Relaxed structures from a DFT study of interstitial Ir in HfO2 (P21/c)

They can include metastable forms and reference structures, such as a clean host or a free molecule. Learned potentials proposed many of the starting structures, and made any amorphous part.

A periodic cell (Hf48IrO96, charge +2, net moment 1 μB), relaxed in r2SCAN:
145
Lattice="-4.2421 10.3633 -5.2226 4.2421 10.3633 5.2226 11.0983 -5.1817 -5.2226" pbc="T T T"
Hf 7.696 7.627 -8.909
O 6.131 6.453 -7.881
O 6.658 3.921 -7.692
O 6.673 9.11 -7.728
O 8.499 1.738 -7.042
O 3.341 6.944 -6.997
O 8.452 6.927 -6.955
Hf 0.009 7.955 -6.798
Hf 5.048 2.784 -6.741
Hf 5.067 8.009 -6.742
Hf 7.312 0.215 -6.318
Hf 2.195 5.39 -6.317
Hf 7.303 10.588 -6.301
Hf 7.051 5.398 -6.125
O -1.137 9.5 -6.065
O 3.969 9.559 -6.068
O 9.044 -0.851 -6.044
O 3.939 4.347 -6.034
O 8.919 4.276 -6.015
O 9.029 9.492 -6.033
O 10.825 6.514 -5.355
O 0.687 11.688 -5.385
O 10.899 -3.849 -5.292
O 5.747 1.347 -5.344
O 10.857 1.33 -5.338
O 0.616 6.508 -5.339
O 5.736 11.714 -5.332
O 10.845 11.696 -5.327
O 5.62 6.571 -5.247
O 1.236 8.974 -5.197
O 6.169 3.857 -5.059
O 6.24 9.038 -5.105
O 8.045 0.869 -4.414
O 2.887 5.986 -4.377
O 7.992 6.044 -4.38
O 2.916 11.197 -4.41
O 8.044 11.223 -4.404
O -2.063 11.27 -4.431
Hf -0.194 10.147 -4.32
Hf 9.757 -0.201 -4.137
Hf 4.593 4.958 -4.06
Hf 9.77 4.994 -4.117
Hf 9.756 10.133 -4.13
Hf 4.66 10.155 -4.127
Hf 9.769 15.334 -4.119
Hf 6.879 2.38 -3.695
Hf 11.989 2.376 -3.701
Hf 1.788 7.536 -3.702
Hf 11.994 7.56 -3.698
Hf 6.866 12.741 -3.705
Hf 11.939 12.688 -3.717
Hf 1.807 12.761 -3.703
Hf 6.847 7.59 -3.646
O -1.596 8.619 -3.489
O 8.604 -1.725 -3.432
O 3.464 3.425 -3.408
O 8.604 3.471 -3.446
O 3.515 8.601 -3.448
O 8.594 8.627 -3.419
O -1.643 13.808 -3.401
O 3.511 13.805 -3.433
O 8.609 13.803 -3.428
O 0.197 11.624 -2.752
O 5.316 1.261 -2.743
O 10.416 1.262 -2.727
O 0.183 6.436 -2.717
O 5.286 6.427 -2.677
O 10.412 6.443 -2.727
O 5.296 11.617 -2.719
O 10.407 11.611 -2.723
O 5.31 16.799 -2.738
O 0.725 9.092 -2.563
Ir -2.121 10.364 -2.611
O 5.812 -1.245 -2.545
O 0.682 3.92 -2.495
O 5.782 3.92 -2.479
O 10.92 3.942 -2.518
O 5.788 9.109 -2.484
O 10.913 9.109 -2.51
O 0.691 14.298 -2.498
O 5.802 14.291 -2.503
O 2.493 1.711 -1.776
O 12.718 1.738 -1.795
O 7.634 1.757 -1.814
O 2.493 6.906 -1.79
O 7.599 6.929 -1.765
O 12.728 6.916 -1.795
O 2.488 12.105 -1.793
O 7.586 12.103 -1.789
O 2.504 17.282 -1.802
Hf -0.891 2.805 -1.521
Hf 4.219 2.802 -1.526
Hf 9.359 2.826 -1.532
Hf -0.84 7.918 -1.535
Hf 4.219 7.98 -1.508
Hf 9.338 7.994 -1.518
Hf -0.842 13.221 -1.504
Hf 4.232 13.167 -1.516
Hf 6.505 0.224 -1.162
Hf 1.328 0.188 -1.105
Hf 1.34 5.382 -1.085
Hf 6.439 5.395 -1.072
Hf 11.566 5.401 -1.085
Hf 1.329 10.574 -1.102
Hf 6.428 10.574 -1.075
Hf 1.342 15.775 -1.091
O 3.053 4.313 -0.807
O 8.174 4.327 -0.823
O 13.301 4.335 -0.807
O 3.039 9.5 -0.822
O 8.17 9.524 -0.829
O 3.054 14.685 -0.818
O 4.857 6.512 -0.09
O 9.992 6.519 -0.115
O 4.849 11.692 -0.1
O 5.351 3.835 0.122
O 0.241 3.852 0.117
O 10.491 3.853 0.101
O 0.199 9.031 0.07
O 5.348 9.026 0.116
O 10.482 9.033 0.091
O 0.253 14.213 0.106
O 5.361 14.194 0.11
O 0.272 19.395 0.134
O 2.054 6.032 0.822
O 7.169 6.021 0.83
O 12.301 6.045 0.823
O 2.038 11.21 0.808
O 7.165 11.218 0.823
O 2.068 16.417 0.812
Hf 3.786 4.967 1.096
Hf 8.912 4.971 1.076
Hf 3.774 10.144 1.086
Hf 8.901 10.15 1.072
Hf 3.795 15.321 1.079
Hf 6.002 7.551 1.519
Hf 11.121 7.565 1.509
Hf 5.981 12.719 1.532
O 2.611 8.629 1.796
O 7.741 8.616 1.766
O 2.622 13.807 1.795
O 4.427 6.437 2.511
O 4.42 11.603 2.519
O 4.928 9.102 2.729
Hf 3.345 7.985 3.699

A periodic cell (Hf48IrO96, charge +1), relaxed in r2SCAN:
145
Lattice="-4.2421 10.3633 -5.2226 4.2421 10.3633 5.2226 11.0983 -5.1817 -5.2226" pbc="T T T"
Hf 7.753 7.559 -8.926
O 6.171 6.44 -7.96
O 6.676 3.94 -7.744
O 6.674 9.1 -7.734
O 8.473 1.742 -7.019
O 3.365 6.919 -7.002
O 8.485 6.915 -7.016
Hf 5.114 2.824 -6.758
Hf -0.022 7.979 -6.732
Hf 5.096 7.995 -6.749
Hf 7.316 0.216 -6.31
Hf 2.197 5.397 -6.295
Hf 7.321 5.4 -6.312
Hf 2.176 10.564 -6.298
Hf 7.311 10.583 -6.324
O 9.049 -0.866 -6.053
O 3.922 4.319 -6.039
O 9.049 4.331 -6.031
O -1.189 9.505 -6.043
O 3.921 9.51 -6.046
O 9.046 9.516 -6.049
O 10.839 -3.854 -5.364
O 5.736 1.34 -5.344
O 10.845 1.343 -5.321
O 0.616 6.512 -5.312
O 5.747 6.523 -5.345
O 10.89 6.508 -5.289
O 0.621 11.694 -5.313
O 5.742 11.7 -5.343
O 10.857 11.701 -5.342
O 6.235 3.851 -5.13
O 1.108 9.023 -5.099
O 6.239 9.033 -5.132
O 8.04 0.845 -4.413
O 2.934 6.036 -4.398
O 8.044 6.041 -4.401
O -2.194 11.214 -4.413
O 2.933 11.227 -4.405
O 8.044 11.23 -4.417
Hf 9.765 -0.23 -4.14
Hf 9.748 4.949 -4.103
Hf 4.679 4.981 -4.145
Hf -0.466 10.146 -4.131
Hf 4.659 10.148 -4.149
Hf 9.762 10.159 -4.14
Hf 4.6 15.324 -4.066
Hf 9.764 15.354 -4.132
Hf 6.847 2.363 -3.717
Hf 11.948 2.364 -3.689
Hf 1.759 7.551 -3.695
Hf 6.877 7.566 -3.712
Hf 11.94 7.593 -3.677
Hf 1.742 12.722 -3.686
Hf 6.877 12.739 -3.699
Hf 11.986 12.744 -3.707
O 8.598 -1.74 -3.429
O 8.55 3.43 -3.447
O 3.535 3.473 -3.41
O -1.63 8.63 -3.428
O 3.49 8.627 -3.442
O 8.6 8.64 -3.434
O -1.618 13.804 -3.424
O 3.463 13.796 -3.404
O 8.603 13.831 -3.442
O 5.278 1.247 -2.72
O 10.406 1.23 -2.721
O 0.181 6.445 -2.71
O 5.304 6.444 -2.734
O 10.345 6.444 -2.67
O 0.179 11.606 -2.7
O 5.316 11.625 -2.746
O 10.418 11.624 -2.733
O 5.29 16.791 -2.683
O 5.793 -1.262 -2.487
O 5.819 3.935 -2.501
O 0.692 3.952 -2.5
O 0.684 9.105 -2.484
O 5.807 9.118 -2.539
O 10.911 9.106 -2.508
O 0.679 14.285 -2.488
O 5.782 14.284 -2.475
O 10.748 3.873 -2.443
O 7.563 1.709 -1.811
O 2.547 1.752 -1.774
O 12.733 1.755 -1.805
O 2.5 6.922 -1.792
O 7.583 6.941 -1.778
O 2.494 12.077 -1.78
O 7.634 12.113 -1.817
O 2.497 17.269 -1.787
O 12.667 6.95 -1.721
Hf 4.24 7.975 -1.554
Hf -0.851 2.818 -1.532
Hf 4.25 2.819 -1.504
Hf 9.255 2.768 -1.51
Hf -0.898 7.987 -1.518
Hf 9.317 8.001 -1.52
Hf -0.888 13.165 -1.514
Hf 4.22 13.17 -1.522
Hf 6.498 10.585 -1.155
Hf 1.349 0.233 -1.119
Hf 1.333 5.412 -1.081
Hf 6.434 5.399 -1.09
Hf 1.333 10.555 -1.089
Hf 1.335 15.749 -1.081
Hf 11.298 5.359 -0.955
O 3.057 4.337 -0.808
O 8.156 4.332 -0.799
O 13.154 4.264 -0.784
O 3.107 9.515 -0.828
O 8.204 9.544 -0.842
O 3.053 14.679 -0.804
O 4.938 11.698 -0.171
O 4.854 6.517 -0.111
O 9.869 6.555 -0.041
O 5.471 8.99 0.043
O 0.253 3.839 0.1
O 5.361 3.842 0.123
O 0.258 9.037 0.143
O 10.485 9.029 0.112
O 0.24 14.208 0.121
O 5.355 14.209 0.122
O 0.207 19.401 0.068
O 10.402 3.847 0.172
O 2.049 6.05 0.832
O 7.136 6.002 0.843
O 12.232 6.03 0.83
O 7.183 11.213 0.8
O 2.186 11.283 0.785
O 2.052 16.393 0.828
Hf 4.041 10.187 0.956
Hf 3.782 4.967 1.089
Hf 8.906 10.146 1.091
Hf 3.787 15.326 1.103
Hf 6.023 7.544 1.521
Hf 6.085 12.777 1.511
Hf 11.099 7.57 1.556
O 2.671 8.6 1.725
O 7.756 8.605 1.779
O 2.607 13.791 1.807
O 4.593 11.672 2.444
O 4.428 6.44 2.509
Ir 2.121 10.366 2.613
O 4.994 9.101 2.671
Hf 3.399 7.952 3.68

A periodic cell (Hf48IrO96, charge -1), relaxed in r2SCAN:
145
Lattice="-4.2421 10.3633 -5.2226 4.2421 10.3633 5.2226 11.0983 -5.1817 -5.2226" pbc="T T T"
Hf 7.742 7.578 -8.91
O 6.138 6.43 -7.957
O 6.633 3.904 -7.734
O 6.635 9.163 -7.743
O 8.514 1.71 -7.083
O 3.359 6.934 -7.014
O 8.253 7.202 -6.883
Hf 5.077 2.798 -6.752
Hf -0.014 7.986 -6.761
Hf 5.098 8.006 -6.757
Hf 7.332 0.245 -6.323
Hf 2.197 5.394 -6.321
Hf 7.185 5.383 -6.28
Hf 2.198 10.576 -6.32
Hf 7.29 10.606 -6.307
O 3.922 4.329 -6.059
O -1.185 9.527 -6.102
O 3.937 9.521 -6.055
O 9.051 -0.847 -6.046
O 9.056 9.619 -6.031
O 8.785 4.044 -5.877
O 0.618 6.502 -5.35
O 10.838 -3.841 -5.329
O 5.746 1.342 -5.338
O 10.881 1.346 -5.346
O 5.678 6.544 -5.308
O 0.637 11.687 -5.334
O 5.725 11.71 -5.328
O 10.855 11.736 -5.323
O 10.964 6.67 -5.197
O 1.147 9 -5.177
O 6.172 3.851 -5.085
O 6.244 9.04 -5.12
O -2.165 11.272 -4.464
O 8.06 0.897 -4.424
O 2.923 5.997 -4.421
O 8.035 6.036 -4.408
O 2.928 11.203 -4.402
O 8.019 11.229 -4.383
Hf -0.465 10.083 -4.185
Hf 9.779 -0.19 -4.148
Hf 4.635 4.964 -4.113
Hf 9.777 4.967 -4.136
Hf 4.661 10.139 -4.138
Hf 9.765 10.179 -4.111
Hf 9.769 15.321 -4.137
Hf 6.878 2.389 -3.688
Hf 11.991 2.369 -3.698
Hf 1.781 7.55 -3.731
Hf 6.879 7.559 -3.704
Hf 12.014 7.588 -3.656
O -1.48 8.376 -3.668
Hf 1.758 12.72 -3.686
Hf 6.854 12.743 -3.693
Hf 12.014 12.721 -3.728
O 3.553 8.575 -3.47
O 8.598 -1.718 -3.445
O 3.487 3.439 -3.423
O 8.574 3.498 -3.361
O 8.616 8.627 -3.441
O -1.626 13.821 -3.395
O 3.478 13.789 -3.437
O 8.578 13.81 -3.436
O 5.309 1.257 -2.73
O 10.402 1.286 -2.726
O 0.233 6.405 -2.731
O 5.321 6.423 -2.714
O 10.406 6.434 -2.684
O 0.119 11.642 -2.725
O 5.288 11.608 -2.719
O 10.407 11.622 -2.714
O 5.302 16.801 -2.725
O 0.912 9.035 -2.573
O 5.801 -1.248 -2.527
O 0.703 3.915 -2.49
O 5.788 3.92 -2.475
O 10.909 3.935 -2.492
O 5.813 9.107 -2.502
O 10.918 9.117 -2.49
O 0.684 14.289 -2.482
O 5.772 14.283 -2.499
O 2.503 1.731 -1.813
O 7.612 1.733 -1.794
O 12.709 1.758 -1.777
O 2.547 6.864 -1.817
O 7.61 6.921 -1.786
O 12.727 6.926 -1.765
Ir -1.427 10.607 -1.787
O 2.469 12.073 -1.799
O 7.59 12.102 -1.789
O 2.491 17.291 -1.784
Hf -0.828 8.014 -1.628
Hf -0.874 2.81 -1.51
Hf 4.224 2.796 -1.512
Hf 9.333 2.827 -1.516
Hf 4.227 7.981 -1.531
Hf 9.345 7.988 -1.522
Hf 4.2 13.147 -1.522
Hf -0.91 13.265 -1.447
Hf 1.318 0.23 -1.099
Hf 1.341 5.401 -1.09
Hf 6.437 5.4 -1.08
Hf 11.545 5.405 -1.081
Hf 1.28 10.537 -1.053
Hf 6.435 10.571 -1.087
Hf 1.329 15.762 -1.083
O 3.056 4.3 -0.794
O 8.158 4.329 -0.793
O 13.281 4.332 -0.822
O 3.051 9.476 -0.81
O 8.177 9.519 -0.832
O 3.057 14.682 -0.837
O 4.868 6.514 -0.105
O 9.969 6.522 -0.096
O 4.862 11.688 -0.111
O 0.254 3.847 0.121
O 5.365 3.838 0.131
O 10.468 3.855 0.116
O 5.377 9.021 0.104
O 10.483 9.032 0.101
O 5.359 14.195 0.105
O 0.239 14.283 0.135
O 0.262 19.413 0.11
O 0.262 9.018 0.157
O 2.074 6.037 0.823
O 7.164 6.031 0.836
O 12.277 6.032 0.826
O 2.084 11.207 0.847
O 7.176 11.216 0.814
O 2.028 16.312 0.82
Hf 3.793 4.958 1.1
Hf 8.892 4.965 1.099
Hf 3.783 10.139 1.082
Hf 8.909 10.147 1.075
Hf 3.801 15.327 1.081
Hf 5.999 7.56 1.527
Hf 11.12 7.564 1.519
Hf 6.001 12.732 1.522
O 2.627 8.615 1.795
O 7.742 8.615 1.768
O 2.663 13.794 1.791
O 4.427 6.436 2.507
O 4.435 11.614 2.506
O 4.927 9.104 2.716
Hf 3.352 7.998 3.699
